Relaxed structures: Au(001) on SrF2(110) (fluorite structure)

The metal film is strained to fit the substrate, and the learned potential PET-MAD placed it. DFT then relaxed the substrate's upper half and the film's two nearest planes, with the rest of the film rigid.

The interface (56 Au, 50 F and 25 Sr atoms), relaxed in r2SCAN+rVV10:
131
Lattice="0 5.7633 0 -20.3764 0 0 0 0 28.2652" pbc="T T F"
F -18.338 1.361 5.502
F -14.263 1.361 5.502
F -10.187 1.361 5.502
F -6.112 1.361 5.502
F -2.037 1.361 5.502
F -18.338 4.409 5.5
F -14.263 4.409 5.5
F -10.188 4.409 5.5
F -6.113 4.409 5.5
F -2.037 4.409 5.5
Sr -16.302 0.003 5.627
Sr -12.226 0.003 5.627
Sr -8.151 0.003 5.627
Sr -4.076 0.003 5.627
Sr -0.001 0.003 5.627
F -16.302 1.444 7.546
F -12.226 1.444 7.546
F -8.151 1.444 7.546
F -4.076 1.444 7.546
F -0.001 1.444 7.546
Sr -18.341 2.885 7.473
Sr -14.266 2.885 7.473
Sr -10.191 2.885 7.473
Sr -6.116 2.885 7.473
Sr -2.04 2.885 7.473
F -16.302 4.322 7.543
F -12.226 4.322 7.543
F -8.151 4.322 7.543
F -4.076 4.322 7.543
F -0.001 4.322 7.543
Sr -16.301 0 9.581
Sr -12.226 0 9.581
Sr -8.151 0 9.581
Sr -4.075 0 9.581
Sr 0 0 9.581
F -18.339 1.441 9.581
F -14.263 1.441 9.581
F -10.188 1.441 9.581
F -6.113 1.441 9.581
F -2.038 1.441 9.581
F -18.339 4.322 9.581
F -14.263 4.322 9.581
F -10.188 4.322 9.581
F -6.113 4.322 9.581
F -2.038 4.322 9.581
F -16.288 1.438 11.625
F -12.229 1.437 11.624
F -8.157 1.438 11.626
F -4.062 1.438 11.623
F -0.015 1.438 11.623
F -16.288 4.317 11.623
F -12.229 4.317 11.622
F -8.157 4.317 11.624
F -4.062 4.317 11.621
F -0.015 4.317 11.621
Sr -18.338 2.878 11.674
Sr -14.262 2.877 11.678
Sr -10.189 2.877 11.678
Sr -6.112 2.877 11.676
Sr -2.038 2.878 11.675
F -18.343 1.371 13.645
F -18.344 4.377 13.65
Sr -20.366 5.757 13.557
Sr -16.309 5.756 13.561
Sr -12.223 5.756 13.559
Sr -8.145 5.756 13.563
Sr -4.082 5.757 13.558
F -14.251 1.379 13.708
F -10.201 1.377 13.691
F -6.102 1.373 13.657
F -2.039 1.381 13.722
F -14.251 4.366 13.713
F -10.201 4.369 13.696
F -6.101 4.374 13.662
F -2.04 4.364 13.727
Au -13.795 1.398 16.44
Au -2.143 1.399 16.424
Au -13.795 4.269 16.434
Au -2.142 4.271 16.419
Au -19.601 1.396 16.543
Au -10.864 1.398 16.46
Au -5.067 1.396 16.512
Au -19.601 4.266 16.537
Au -10.864 4.268 16.454
Au -5.066 4.267 16.505
Au -16.703 1.394 16.588
Au -7.965 1.394 16.6
Au -16.702 4.264 16.581
Au -7.964 4.264 16.593
Au -12.335 2.832 18.501
Au -3.579 2.832 18.516
Au -0.715 2.832 18.53
Au -15.207 5.71 18.549
Au -12.336 5.712 18.493
Au -3.579 5.712 18.511
Au -0.715 5.712 18.524
Au -18.163 2.83 18.589
Au -15.208 2.831 18.555
Au -9.452 2.83 18.567
Au -6.489 2.83 18.584
Au -18.164 5.709 18.585
Au -9.453 5.71 18.562
Au -6.489 5.709 18.579
Au -19.605 1.388 20.601
Au -16.695 1.388 20.601
Au -13.784 1.388 20.601
Au -10.873 1.388 20.601
Au -7.962 1.388 20.601
Au -5.051 1.388 20.601
Au -2.14 1.388 20.601
Au -19.605 4.27 20.601
Au -16.695 4.27 20.601
Au -13.784 4.27 20.601
Au -10.873 4.27 20.601
Au -7.962 4.27 20.601
Au -5.051 4.27 20.601
Au -2.14 4.27 20.601
Au -18.15 2.829 22.651
Au -15.239 2.829 22.651
Au -12.328 2.829 22.651
Au -9.417 2.829 22.651
Au -6.506 2.829 22.651
Au -3.595 2.829 22.651
Au -0.685 2.829 22.651
Au -18.15 5.711 22.651
Au -15.239 5.711 22.651
Au -12.328 5.711 22.651
Au -9.417 5.711 22.651
Au -6.506 5.711 22.651
Au -3.595 5.711 22.651
Au -0.685 5.711 22.651

The substrate's slab alone (50 F and 25 Sr atoms), relaxed in r2SCAN+rVV10:
75
Lattice="0 5.7633 0 -20.3764 0 0 0 0 28.2652" pbc="T T F"
F -18.338 1.361 5.502
F -14.263 1.361 5.502
F -10.187 1.361 5.502
F -6.112 1.361 5.502
F -2.037 1.361 5.502
F -18.338 4.409 5.5
F -14.263 4.409 5.5
F -10.188 4.409 5.5
F -6.113 4.409 5.5
F -2.037 4.409 5.5
Sr -16.302 0.003 5.627
Sr -12.226 0.003 5.627
Sr -8.151 0.003 5.627
Sr -4.076 0.003 5.627
Sr -0.001 0.003 5.627
F -16.302 1.444 7.546
F -12.226 1.444 7.546
F -8.151 1.444 7.546
F -4.076 1.444 7.546
F -0.001 1.444 7.546
Sr -18.341 2.885 7.473
Sr -14.266 2.885 7.473
Sr -10.191 2.885 7.473
Sr -6.116 2.885 7.473
Sr -2.04 2.885 7.473
F -16.302 4.322 7.543
F -12.226 4.322 7.543
F -8.151 4.322 7.543
F -4.076 4.322 7.543
F -0.001 4.322 7.543
Sr -16.301 0 9.581
Sr -12.226 0 9.581
Sr -8.151 0 9.581
Sr -4.075 0 9.581
Sr 0 0 9.581
F -18.339 1.441 9.581
F -14.263 1.441 9.581
F -10.188 1.441 9.581
F -6.113 1.441 9.581
F -2.038 1.441 9.581
F -18.339 4.322 9.581
F -14.263 4.322 9.581
F -10.188 4.322 9.581
F -6.113 4.322 9.581
F -2.038 4.322 9.581
F -16.3 1.444 11.617
F -12.225 1.444 11.617
F -8.15 1.444 11.617
F -4.074 1.444 11.617
F 0.001 1.444 11.617
F -16.301 4.322 11.615
F -12.225 4.322 11.615
F -8.15 4.322 11.615
F -4.075 4.322 11.615
F 0 4.322 11.615
Sr -18.339 2.882 11.688
Sr -14.264 2.882 11.688
Sr -10.188 2.882 11.688
Sr -6.113 2.882 11.688
Sr -2.038 2.882 11.688
Sr -16.303 5.761 13.536
Sr -12.228 5.761 13.536
Sr -8.152 5.761 13.536
Sr -4.077 5.761 13.536
Sr -0.002 5.761 13.536
F -18.338 1.353 13.654
F -14.262 1.353 13.654
F -10.187 1.353 13.654
F -6.112 1.353 13.654
F -2.036 1.353 13.654
F -18.338 4.403 13.659
F -14.263 4.403 13.659
F -10.188 4.403 13.659
F -6.113 4.403 13.659
F -2.037 4.403 13.659

The strained film alone (56 Au atoms), relaxed in r2SCAN+rVV10:
56
Lattice="0 5.7633 0 -20.3764 0 0 0 0 28.2652" pbc="T T F"
Au -19.613 0.611 15.849
Au -16.702 0.611 15.849
Au -13.791 0.611 15.849
Au -10.88 0.611 15.849
Au -7.969 0.611 15.849
Au -5.059 0.611 15.849
Au -2.148 0.611 15.849
Au -19.613 3.493 15.849
Au -16.702 3.493 15.849
Au -13.791 3.493 15.849
Au -10.88 3.493 15.849
Au -7.969 3.493 15.849
Au -5.059 3.493 15.849
Au -2.148 3.493 15.849
Au -18.155 2.054 17.883
Au -15.244 2.054 17.883
Au -12.333 2.054 17.883
Au -9.422 2.054 17.883
Au -6.512 2.054 17.883
Au -3.601 2.054 17.883
Au -0.69 2.054 17.883
Au -18.155 4.936 17.883
Au -15.244 4.936 17.883
Au -12.333 4.936 17.883
Au -9.423 4.936 17.883
Au -6.512 4.936 17.883
Au -3.601 4.936 17.883
Au -0.69 4.936 17.883
Au -19.605 0.619 19.931
Au -16.694 0.619 19.931
Au -13.783 0.619 19.931
Au -10.873 0.619 19.931
Au -7.962 0.619 19.931
Au -5.051 0.619 19.931
Au -2.14 0.619 19.931
Au -19.605 3.501 19.931
Au -16.694 3.501 19.931
Au -13.783 3.501 19.931
Au -10.873 3.501 19.931
Au -7.962 3.501 19.931
Au -5.051 3.501 19.931
Au -2.14 3.501 19.931
Au -18.15 2.06 21.982
Au -15.239 2.06 21.982
Au -12.328 2.06 21.982
Au -9.417 2.06 21.982
Au -6.506 2.06 21.982
Au -3.595 2.06 21.982
Au -0.684 2.06 21.982
Au -18.15 4.941 21.982
Au -15.239 4.941 21.982
Au -12.328 4.941 21.982
Au -9.417 4.941 21.982
Au -6.506 4.941 21.982
Au -3.595 4.941 21.982
Au -0.684 4.941 21.982
